Relaxed surfaces of Cs2SiAs2 (Ibam)

Miller indices refer to the conventional cell with roughly a = 7.5 Å, b = 14.2 Å, c = 6.4 Å. A slab's termination, or an adsorbate's site, needn't be the most stable one. Unless it was free, the lattice is the bulk crystal's, which may come from another functional.

A (010) slab (8 As, 8 Cs and 4 Si atoms), relaxed in r2SCAN:
20
Lattice="6.4511 0 0 0 7.6701 0 0 0 27.9507" pbc="T T F"
Cs 3.226 1.416 8.152
Cs 0 6.254 8.152
As 0 2.635 9.017
As 3.226 5.035 9.017
Si 1.613 3.835 10.322
Si 4.838 3.835 10.322
As 3.226 2.641 11.623
As 0 5.029 11.623
Cs 0 1.266 12.45
Cs 3.226 6.404 12.45
Cs 3.226 2.569 15.5
Cs 0 5.101 15.5
As 0 1.194 16.328
As 3.226 6.476 16.328
Si 1.613 0 17.628
Si 4.838 0 17.628
As 3.226 1.2 18.934
As 0 6.47 18.934
Cs 0 2.419 19.799
Cs 3.226 5.251 19.799

A (110) slab (8 As, 8 Cs and 4 Si atoms), relaxed in r2SCAN:
20
Lattice="6.4511 0 0 3.2256 8.2524 0 0 0 29.6788" pbc="T T F"
Cs 6.451 0.724 8.332
As 3.226 0.618 9.797
Cs 6.451 5.171 10.172
As 3.226 6.561 11.002
Si 1.619 0.006 11.463
Si 4.832 0.006 11.463
As 6.451 1.724 11.886
Cs 3.226 3.109 12.638
As 6.451 7.621 13.114
Cs 3.226 7.57 14.712
Cs 6.451 4.247 14.967
As 3.226 4.196 16.565
Cs 3.226 0.456 17.041
As 6.451 1.84 17.793
Si 1.619 3.558 18.216
Si 4.832 3.558 18.216
As 6.451 5.256 18.676
Cs 3.226 6.646 19.507
As 3.226 2.946 19.882
Cs 6.451 2.84 21.347

A (130) slab (12 As, 12 Cs and 6 Si atoms), relaxed in r2SCAN:
30
Lattice="6.4511 0 0 3.2256 13.6295 0 0 0 30.9437" pbc="T T F"
Cs 6.451 5.929 8.237
As 3.226 6.275 9.656
Cs 3.226 9.752 10.865
As 6.451 8.292 10.981
Si 1.615 6.562 11.402
Si 4.836 6.562 11.402
Cs 3.226 3.23 11.74
As 6.451 4.847 11.777
Cs 6.451 11.904 12.407
As 3.226 6.843 13.147
As 3.226 12.612 13.728
Cs 6.451 7.516 14.585
Cs 6.451 2.597 14.876
As 3.226 1.01 14.968
Si 4.826 12.949 15.472
Si 8.076 12.949 15.472
As 6.451 11.259 15.976
Cs 3.226 9.672 16.068
Cs 3.226 4.754 16.359
As 3.226 13.287 17.215
As 6.451 5.426 17.797
Cs 3.226 0.365 18.537
As 3.226 7.422 19.167
Cs 6.451 9.039 19.204
Si 1.611 5.707 19.542
Si 4.841 5.707 19.542
As 3.226 3.977 19.962
Cs 6.451 2.518 20.078
As 6.451 5.994 21.287
Cs 3.226 6.34 22.707

A (100) slab (12 As, 12 Cs and 6 Si atoms), relaxed in r2SCAN:
30
Lattice="6.4511 0 0 0 14.6142 0 0 0 29.1615" pbc="T T F"
Cs 0 5.182 8.353
Cs 3.226 9.433 8.353
As 3.226 6.018 9.557
As 0 8.596 9.557
Si 1.613 7.307 10.774
Si 4.838 7.307 10.774
Cs 0 2.111 12.022
As 0 5.99 11.952
As 3.226 8.624 11.952
Cs 3.226 12.503 12.022
Cs 3.226 5.11 13.267
Cs 0 9.504 13.267
As 3.226 1.328 13.417
As 0 13.286 13.417
Si 1.613 0 14.581
Si 4.838 0 14.581
As 0 1.328 15.745
As 3.226 13.286 15.745
Cs 0 5.11 15.895
Cs 3.226 9.504 15.895
Cs 3.226 2.111 17.139
Cs 0 12.503 17.139
As 3.226 5.99 17.21
As 0 8.624 17.21
Si 1.613 7.307 18.387
Si 4.838 7.307 18.387
As 0 6.018 19.605
As 3.226 8.596 19.605
Cs 3.226 5.182 20.808
Cs 0 9.433 20.808
